Relaxed structures from a DFT study of N on Si's site at the Frank partial of interstitial type in Si (Fd-3m)

They can include metastable forms and reference structures, such as a clean host or a free molecule. Learned potentials proposed many of the starting structures, and made any amorphous part.

The defect in the dipole's cell (NSi623, charge -1), relaxed in r2SCAN:
624
Lattice="20.0514 -20.3168 -0.0005 20.2121 20.3168 -0.0013 0 0 15.3992" pbc="T T T"
Si 25.355 -12.386 0.02
Si 18.63 -9.772 0.016
Si 14.102 -9.153 0.002
Si 20.883 -9.019 0.038
Si 14.135 -6.761 0.042
Si 25.567 6.771 0.04
Si 18.807 9.026 0.038
Si 25.597 9.162 0.002
Si 21.06 9.767 0.017
Si 14.343 12.41 0.021
Si 25.375 -10.04 0.058
Si 27.662 -9.504 0.101
Si 27.666 -7.117 0.117
Si 20.916 -6.664 0.078
Si 29.933 -6.525 0.128
Si 23.198 -5.973 0.098
Si 16.367 -5.891 0.066
Si 23.245 -3.597 0.138
Si 16.387 -3.511 0.118
Si 11.809 -2.805 0.12
Si 18.663 -2.734 0.128
Si 21.039 2.749 0.127
Si 27.901 2.812 0.11
Si 23.315 3.524 0.116
Si 16.454 3.612 0.14
Si 23.334 5.903 0.066
Si 16.499 5.988 0.1
Si 9.775 6.568 0.131
Si 18.779 6.674 0.078
Si 12.04 7.153 0.119
Si 12.04 9.537 0.102
Si 14.326 10.066 0.059
Si 29.956 -4.117 0.167
Si 25.533 -2.887 0.165
Si 18.715 -0.362 0.192
Si 20.989 0.377 0.191
Si 14.168 2.903 0.169
Si 9.755 4.17 0.177
Si 25.54 -0.471 0.271
Si 14.18 0.482 0.282
Si 11.92 -0.289 0.427
Si 27.801 0.309 0.41
Si 8.307 -1.341 1.475
Si 33.669 1.143 1.494
Si 31.386 1.355 1.478
Si 6.02 -1.14 1.599
Si 19.685 -19.147 1.724
Si 35.85 -1.94 1.731
Si 33.74 -1.108 1.666
Si 5.948 1.122 1.657
Si 3.837 1.954 1.742
Si 37.73 1.981 1.698
Si 22.093 18.348 1.731
Si 19.945 19.159 1.749
Si 17.533 -15.998 1.827
Si 19.735 -15.209 1.848
Si 13.072 -13.243 1.844
Si 6.408 -4.779 1.839
Si 8.524 -3.639 1.841
Si 31.173 3.645 1.847
Si 33.303 4.732 1.8
Si 22.143 16.004 1.832
Si 24.112 -16.062 1.869
Si 26.438 -13.249 1.944
Si 19.736 -12.876 1.895
Si 15.242 -12.239 1.88
Si 21.974 -12.147 1.917
Si 15.258 -9.876 1.919
Si 10.804 -9.574 1.891
Si 17.487 -9.02 1.944
Si 10.873 -7.198 1.888
Si 33.338 -4.707 1.887
Si 35.636 -4.239 1.871
Si 6.358 4.741 1.898
Si 28.836 7.187 1.877
Si 22.21 9.027 1.946
Si 28.901 9.563 1.882
Si 24.442 9.875 1.924
Si 17.712 12.17 1.911
Si 24.455 12.235 1.886
Si 19.953 12.881 1.896
Si 26.641 13.209 1.866
Si 13.255 13.279 1.939
Si 19.948 15.211 1.852
Si 28.74 -10.431 2.03
Si 22.002 -9.811 1.96
Si 24.28 -9.181 1.984
Si 31.005 -7.477 2.038
Si 24.307 -6.817 2.02
Si 17.514 -6.656 1.986
Si 26.589 -6.196 2.046
Si 12.981 -6.019 1.971
Si 19.777 -5.883 2.006
Si 12.979 -3.586 2.035
Si 19.814 -3.518 2.048
Si 24.473 2.738 2.044
Si 19.887 3.532 2.048
Si 26.729 3.594 2.027
Si 19.922 5.896 2.006
Si 26.724 6.026 1.967
Si 13.108 6.216 2.047
Si 22.186 6.664 1.987
Si 15.39 6.835 2.022
Si 8.691 7.505 2.041
Si 15.414 9.199 1.985
Si 17.69 9.831 1.956
Si 10.956 10.458 2.029
Si 26.629 -3.789 2.081
Si 28.908 -3.137 2.134
Si 22.102 -2.79 2.066
Si 15.234 -2.726 2.05
Si 22.134 -0.414 2.119
Si 17.576 0.429 2.124
Si 17.599 2.805 2.068
Si 10.791 3.161 2.138
Si 13.07 3.808 2.084
Si 15.311 -0.332 2.179
Si 24.403 0.346 2.169
Si 28.82 -0.703 2.422
Si 10.876 0.723 2.429
Si 8.822 -0.065 3.339
Si 30.87 0.08 3.339
Si 5.041 -1.934 3.545
Si 34.629 1.935 3.503
Si 32.54 -1.579 3.584
Si 2.885 -1.162 3.646
Si 36.78 1.167 3.639
Si 7.138 1.595 3.582
Si 20.712 -18.346 3.664
Si 36.845 -1.144 3.659
Si 2.809 1.153 3.654
Si 34.494 4.221 3.742
Si 18.932 18.352 3.676
Si 20.812 -16.004 3.77
Si 23.033 -15.267 3.794
Si 16.446 -15.227 3.761
Si 23.066 -12.952 3.84
Si 16.409 -12.904 3.805
Si 18.626 -12.101 3.824
Si 11.957 -10.25 3.808
Si 14.104 -9.163 3.849
Si 9.725 -6.549 3.805
Si 5.2 -4.226 3.754
Si 9.747 -4.159 3.79
Si 32.253 -3.866 3.817
Si 7.439 3.881 3.82
Si 29.946 4.162 3.791
Si 29.979 6.544 3.799
Si 32.114 7.694 3.781
Si 27.758 10.226 3.812
Si 21.067 12.108 3.825
Si 27.812 12.593 3.794
Si 23.284 12.912 3.806
Si 16.623 12.962 3.84
Si 23.241 15.235 3.763
Si 16.655 15.275 3.798
Si 18.871 16.01 3.773
Si 25.348 -12.392 3.869
Si 25.367 -10.048 3.907
Si 18.636 -9.758 3.866
Si 20.888 -9.011 3.888
Si 14.135 -6.768 3.89
Si 20.918 -6.66 3.928
Si 23.198 -5.972 3.948
Si 16.367 -5.895 3.916
Si 23.336 5.903 3.915
Si 18.778 6.676 3.927
Si 25.57 6.77 3.89
Si 18.806 9.029 3.886
Si 25.598 9.162 3.852
Si 21.059 9.767 3.867
Si 14.323 10.068 3.906
Si 14.34 12.413 3.867
Si 27.654 -9.515 3.952
Si 27.654 -7.133 3.968
Si 29.919 -6.548 3.979
Si 29.94 -4.15 4.023
Si 23.245 -3.596 3.988
Si 16.387 -3.514 3.967
Si 25.532 -2.887 4.016
Si 11.809 -2.807 3.971
Si 18.663 -2.735 3.977
Si 18.718 -0.363 4.04
Si 20.993 0.378 4.039
Si 21.04 2.75 3.976
Si 27.888 2.815 3.968
Si 14.168 2.903 4.018
Si 23.318 3.524 3.964
Si 16.454 3.612 3.99
Si 9.753 4.169 4.027
Si 16.498 5.989 3.95
Si 9.773 6.567 3.981
Si 12.039 7.151 3.969
Si 12.038 9.535 3.951
Si 25.521 -0.468 4.128
Si 14.179 0.482 4.131
Si 11.92 -0.29 4.276
Si 27.778 0.307 4.274
Si 8.301 -1.341 5.323
Si 31.381 1.349 5.331
Si 6.014 -1.14 5.448
Si 33.743 -1.104 5.512
Si 5.921 1.122 5.507
Si 33.666 1.158 5.46
Si 19.718 -19.147 5.6
Si 35.848 -1.945 5.585
Si 3.801 1.951 5.592
Si 37.781 1.985 5.579
Si 22.09 18.346 5.58
Si 19.942 19.158 5.597
Si 24.102 -16.067 5.718
Si 17.541 -15.99 5.684
Si 19.739 -15.204 5.702
Si 13.063 -13.216 5.717
Si 19.738 -12.872 5.746
Si 15.243 -12.23 5.736
Si 10.816 -9.593 5.742
Si 10.877 -7.213 5.737
Si 6.405 -4.781 5.689
Si 33.336 -4.727 5.746
Si 35.632 -4.244 5.717
Si 8.52 -3.639 5.69
Si 31.171 3.644 5.691
Si 6.35 4.739 5.747
Si 33.29 4.772 5.683
Si 28.834 7.199 5.738
Si 28.902 9.572 5.741
Si 24.453 12.236 5.736
Si 19.953 12.881 5.746
Si 26.641 13.205 5.716
Si 19.95 15.213 5.702
Si 22.145 16.003 5.683
Si 26.433 -13.252 5.794
Si 21.976 -12.146 5.768
Si 15.258 -9.87 5.775
Si 22.002 -9.809 5.81
Si 24.279 -9.182 5.835
Si 17.489 -9.017 5.796
Si 17.515 -6.654 5.837
Si 12.982 -6.026 5.821
Si 26.723 6.028 5.82
Si 22.186 6.664 5.836
Si 22.21 9.027 5.795
Si 15.412 9.204 5.836
Si 17.692 9.823 5.811
Si 24.442 9.876 5.774
Si 17.715 12.158 5.768
Si 13.255 13.265 5.795
Si 28.737 -10.436 5.88
Si 31.002 -7.484 5.89
Si 24.306 -6.818 5.871
Si 26.587 -6.198 5.896
Si 19.777 -5.882 5.857
Si 26.626 -3.791 5.933
Si 12.979 -3.591 5.885
Si 19.814 -3.518 5.899
Si 22.102 -2.789 5.917
Si 15.234 -2.729 5.9
Si 24.467 2.74 5.898
Si 17.6 2.805 5.917
Si 19.887 3.534 5.898
Si 26.72 3.597 5.883
Si 13.071 3.808 5.933
Si 19.921 5.899 5.856
Si 13.108 6.216 5.897
Si 15.389 6.838 5.872
Si 8.687 7.5 5.891
Si 10.953 10.452 5.881
Si 28.904 -3.145 5.985
Si 22.128 -0.413 5.973
Si 15.311 -0.334 6.027
Si 24.394 0.348 6.027
Si 17.576 0.428 5.973
Si 10.791 3.161 5.987
Si 28.816 -0.71 6.277
Si 10.878 0.722 6.277
Si 8.822 -0.063 7.181
Si 30.866 0.074 7.196
Si 5.038 -1.934 7.395
Si 32.543 -1.579 7.431
Si 7.14 1.596 7.418
Si 2.882 -1.162 7.496
Si 36.85 -1.143 7.508
Si 2.8 1.152 7.526
Si 36.779 1.169 7.497
Si 34.625 1.93 7.471
Si 18.934 18.353 7.528
Si 20.7 -18.347 7.552
Si 20.811 -16.004 7.626
Si 23.033 -15.267 7.646
Si 16.445 -15.226 7.616
Si 9.725 -6.55 7.65
Si 5.199 -4.225 7.605
Si 9.748 -4.159 7.635
Si 29.947 4.16 7.639
Si 34.492 4.223 7.606
Si 27.813 12.592 7.647
Si 23.24 15.236 7.616
Si 16.654 15.275 7.644
Si 18.871 16.01 7.622
Si 23.065 -12.951 7.691
Si 16.41 -12.904 7.659
Si 25.348 -12.392 7.72
Si 18.626 -12.1 7.676
Si 11.957 -10.251 7.676
Si 18.637 -9.758 7.718
Si 14.104 -9.162 7.706
Si 20.888 -9.01 7.739
Si 14.135 -6.768 7.744
Si 32.257 -3.865 7.671
Si 7.438 3.881 7.666
Si 29.981 6.542 7.656
Si 25.569 6.771 7.742
Si 32.114 7.695 7.66
Si 18.806 9.029 7.742
Si 25.599 9.163 7.703
Si 21.06 9.767 7.717
Si 27.759 10.226 7.671
Si 21.067 12.109 7.675
Si 14.34 12.416 7.725
Si 23.283 12.912 7.658
Si 16.623 12.963 7.691
Si 25.368 -10.047 7.758
Si 27.654 -9.514 7.802
Si 27.656 -7.131 7.818
Si 20.919 -6.659 7.779
Si 29.92 -6.546 7.83
Si 23.2 -5.97 7.799
Si 16.367 -5.894 7.767
Si 23.247 -3.594 7.84
Si 16.387 -3.514 7.818
Si 11.809 -2.808 7.819
Si 18.662 -2.735 7.828
Si 21.038 2.75 7.828
Si 27.888 2.814 7.817
Si 23.315 3.525 7.817
Si 16.455 3.612 7.839
Si 23.335 5.904 7.766
Si 16.498 5.989 7.799
Si 9.773 6.566 7.831
Si 18.778 6.676 7.78
Si 12.039 7.151 7.819
Si 12.038 9.534 7.802
Si 14.323 10.07 7.761
Si 29.943 -4.147 7.876
Si 25.534 -2.882 7.868
Si 18.713 -0.363 7.891
Si 20.987 0.378 7.889
Si 14.168 2.903 7.868
Si 9.753 4.168 7.876
Si 25.526 -0.463 7.983
Si 14.18 0.482 7.98
Si 11.921 -0.291 8.125
Si 27.787 0.307 8.132
Si 8.306 -1.34 9.169
Si 31.39 1.345 9.183
Si 6.019 -1.14 9.295
Si 35.857 -1.942 9.435
Si 33.75 -1.112 9.356
Si 5.946 1.122 9.351
Si 33.663 1.142 9.436
Si 3.836 1.954 9.434
Si 22.09 18.349 9.431
Si 19.668 -19.146 9.483
Si 17.532 -15.994 9.54
Si 6.408 -4.778 9.537
Si 8.524 -3.639 9.537
Si 37.708 1.983 9.468
Si 31.173 3.636 9.537
Si 22.141 16.005 9.535
Si 19.941 19.16 9.45
Si 24.111 -16.062 9.566
Si 19.735 -15.208 9.556
Si 13.073 -13.241 9.589
Si 26.437 -13.248 9.644
Si 19.736 -12.875 9.598
Si 15.243 -12.237 9.592
Si 21.975 -12.146 9.62
Si 15.259 -9.874 9.629
Si 10.805 -9.575 9.592
Si 17.488 -9.019 9.647
Si 10.874 -7.199 9.586
Si 33.339 -4.701 9.609
Si 35.638 -4.24 9.565
Si 6.357 4.741 9.596
Si 33.3 4.736 9.559
Si 28.836 7.185 9.596
Si 22.21 9.026 9.645
Si 28.903 9.562 9.597
Si 24.442 9.875 9.624
Si 17.711 12.172 9.627
Si 24.455 12.235 9.585
Si 19.953 12.882 9.597
Si 26.641 13.209 9.565
Si 19.946 15.212 9.553
Si 28.74 -10.431 9.731
Si 22.003 -9.809 9.661
Si 24.282 -9.178 9.685
Si 31.006 -7.479 9.739
Si 24.311 -6.812 9.721
Si 17.514 -6.655 9.689
Si 26.594 -6.188 9.746
Si 12.981 -6.019 9.671
Si 19.777 -5.883 9.707
Si 12.979 -3.586 9.735
Si 19.814 -3.518 9.749
Si 15.234 -2.726 9.75
Si 24.467 2.739 9.749
Si 19.886 3.532 9.749
Si 26.722 3.597 9.733
Si 19.922 5.896 9.707
Si 26.722 6.025 9.671
Si 13.108 6.216 9.747
Si 22.186 6.664 9.687
Si 15.39 6.835 9.721
Si 8.691 7.505 9.741
Si 15.414 9.2 9.686
Si 17.689 9.832 9.665
Si 10.956 10.456 9.731
Si 13.254 13.284 9.652
Si 26.637 -3.777 9.783
Si 28.922 -3.124 9.837
Si 22.1 -2.789 9.767
Si 22.124 -0.413 9.823
Si 17.575 0.429 9.824
Si 17.599 2.805 9.767
Si 10.791 3.16 9.836
Si 13.071 3.808 9.783
Si 15.311 -0.331 9.878
Si 24.386 0.348 9.875
Si 28.851 -0.68 10.149
Si 10.88 0.721 10.126
Si 8.826 -0.067 11.033
Si 30.93 0.125 11.095
Si 5.047 -1.935 11.243
Si 32.594 -1.518 11.315
Si 2.893 -1.163 11.344
Si 7.147 1.596 11.272
Si 20.752 -18.344 11.375
Si 36.869 -1.149 11.357
Si 2.839 1.151 11.358
Si 36.713 1.152 11.412
Si 18.951 18.346 11.384
Si 20.825 -16.001 11.471
Si 16.423 -15.276 11.479
Si 23.043 -15.261 11.494
Si 16.393 -12.938 11.512
Si 23.072 -12.946 11.54
Si 18.613 -12.119 11.527
Si 11.949 -10.232 11.517
Si 9.724 -6.544 11.501
Si 5.203 -4.226 11.453
Si 9.748 -4.155 11.486
Si 32.281 -3.816 11.548
Si 7.441 3.882 11.517
Si 29.969 4.121 11.503
Si 34.463 4.125 11.503
Si 29.987 6.519 11.514
Si 32.096 7.722 11.494
Si 27.755 10.231 11.517
Si 21.068 12.108 11.524
Si 27.813 12.596 11.495
Si 23.285 12.91 11.506
Si 23.244 15.234 11.462
Si 16.641 15.309 11.512
Si 18.87 16.008 11.476
Si 25.354 -12.385 11.569
Si 25.375 -10.039 11.607
Si 18.63 -9.771 11.568
Si 14.102 -9.154 11.553
Si 20.883 -9.017 11.588
Si 14.135 -6.762 11.592
Si 20.917 -6.664 11.628
Si 23.198 -5.972 11.648
Si 16.367 -5.891 11.617
Si 34.491 1.791 11.577
Si 23.334 5.903 11.616
Si 16.499 5.988 11.649
Si 18.779 6.674 11.628
Si 25.567 6.77 11.592
Si 18.807 9.026 11.589
Si 25.598 9.162 11.552
Si 21.06 9.767 11.567
Si 14.326 10.067 11.608
Si 14.343 12.412 11.57
Si 16.618 12.986 11.552
Si 27.662 -9.503 11.651
Si 27.667 -7.116 11.667
Si 29.934 -6.528 11.677
Si 29.964 -4.123 11.725
Si 23.245 -3.596 11.688
Si 16.387 -3.511 11.668
Si 25.532 -2.881 11.716
Si 11.809 -2.805 11.669
Si 18.662 -2.734 11.677
Si 18.714 -0.363 11.742
Si 20.988 0.378 11.742
Si 21.038 2.749 11.678
Si 27.893 2.82 11.67
Si 14.168 2.903 11.718
Si 23.315 3.524 11.667
Si 16.454 3.612 11.689
Si 9.755 4.169 11.726
Si 9.775 6.568 11.681
Si 12.04 7.152 11.669
Si 12.04 9.536 11.652
Si 25.517 -0.465 11.825
Si 14.181 0.483 11.831
Si 11.922 -0.289 11.975
Si 27.772 0.329 11.965
Si 8.306 -1.341 13.022
Si 6.019 -1.139 13.147
Si 31.778 1.352 13.064
Si 33.756 -0.821 13.216
Si 5.947 1.123 13.204
N 33.694 1.077 13.176
Si 19.762 -19.156 13.3
Si 35.818 -1.84 13.286
Si 3.835 1.955 13.287
Si 37.831 1.967 13.277
Si 22.108 18.34 13.28
Si 19.964 19.152 13.299
Si 24.113 -16.061 13.417
Si 17.563 -16.01 13.382
Si 19.752 -15.205 13.402
Si 13.066 -13.155 13.421
Si 19.742 -12.874 13.446
Si 15.249 -12.215 13.436
Si 10.802 -9.571 13.44
Si 10.875 -7.197 13.436
Si 6.408 -4.779 13.388
Si 33.336 -4.724 13.448
Si 35.599 -4.164 13.417
Si 8.523 -3.638 13.388
Si 31.263 3.626 13.377
Si 6.358 4.742 13.446
Si 33.293 4.846 13.381
Si 28.831 7.195 13.435
Si 28.903 9.57 13.439
Si 24.455 12.235 13.435
Si 19.955 12.879 13.446
Si 26.641 13.209 13.415
Si 19.952 15.21 13.402
Si 22.149 15.998 13.383
Si 26.439 -13.247 13.493
Si 21.979 -12.143 13.468
Si 15.263 -9.859 13.474
Si 22.006 -9.807 13.51
Si 24.285 -9.175 13.534
Si 17.491 -9.013 13.495
Si 17.517 -6.651 13.537
Si 12.981 -6.016 13.52
Si 26.722 6.025 13.519
Si 22.185 6.664 13.537
Si 22.209 9.027 13.495
Si 15.415 9.199 13.535
Si 17.691 9.826 13.51
Si 24.441 9.876 13.473
Si 17.715 12.163 13.469
Si 13.259 13.266 13.495
Si 28.741 -10.429 13.579
Si 31.006 -7.475 13.588
Si 24.314 -6.81 13.57
Si 26.598 -6.182 13.595
Si 19.778 -5.881 13.556
Si 26.642 -3.772 13.63
Si 12.98 -3.584 13.585
Si 19.814 -3.517 13.598
Si 22.101 -2.789 13.616
Si 15.234 -2.725 13.6
Si 24.469 2.738 13.599
Si 17.599 2.805 13.617
Si 19.886 3.532 13.598
Si 26.721 3.597 13.584
Si 13.071 3.808 13.633
Si 19.921 5.896 13.556
Si 13.108 6.216 13.597
Si 15.39 6.835 13.571
Si 8.692 7.506 13.59
Si 10.957 10.459 13.58
Si 28.923 -3.103 13.675
Si 22.128 -0.414 13.673
Si 15.311 -0.331 13.728
Si 24.393 0.345 13.726
Si 17.575 0.429 13.674
Si 10.792 3.161 13.687
Si 28.865 -0.651 13.931
Si 10.88 0.722 13.977
Si 34.526 1.784 14.824
Si 8.827 -0.067 14.885
Si 30.92 0.14 14.853
Si 5.047 -1.936 15.096
Si 32.572 -1.523 15.104
Si 36.735 1.153 15.13
Si 7.148 1.596 15.125
Si 20.754 -18.344 15.233
Si 2.893 -1.164 15.197
Si 36.876 -1.148 15.214
Si 2.841 1.15 15.216
Si 34.472 4.098 15.231
Si 18.955 18.344 15.225
Si 20.826 -16.001 15.323
Si 16.421 -15.281 15.297
Si 23.044 -15.261 15.346
Si 5.203 -4.226 15.304
Si 9.748 -4.156 15.337
Si 32.274 -3.825 15.344
Si 29.983 4.128 15.316
Si 29.991 6.528 15.338
Si 32.095 7.728 15.349
Si 27.812 12.596 15.344
Si 23.245 15.233 15.315
Si 16.641 15.307 15.33
Si 18.871 16.006 15.32
Si 16.393 -12.942 15.351
Si 23.073 -12.946 15.39
Si 18.613 -12.121 15.373
Si 11.949 -10.227 15.367
Si 9.724 -6.545 15.351
Si 7.441 3.882 15.368
Si 27.754 10.231 15.363
Si 21.069 12.108 15.375
Si 23.285 12.91 15.357
Si 16.618 12.985 15.38
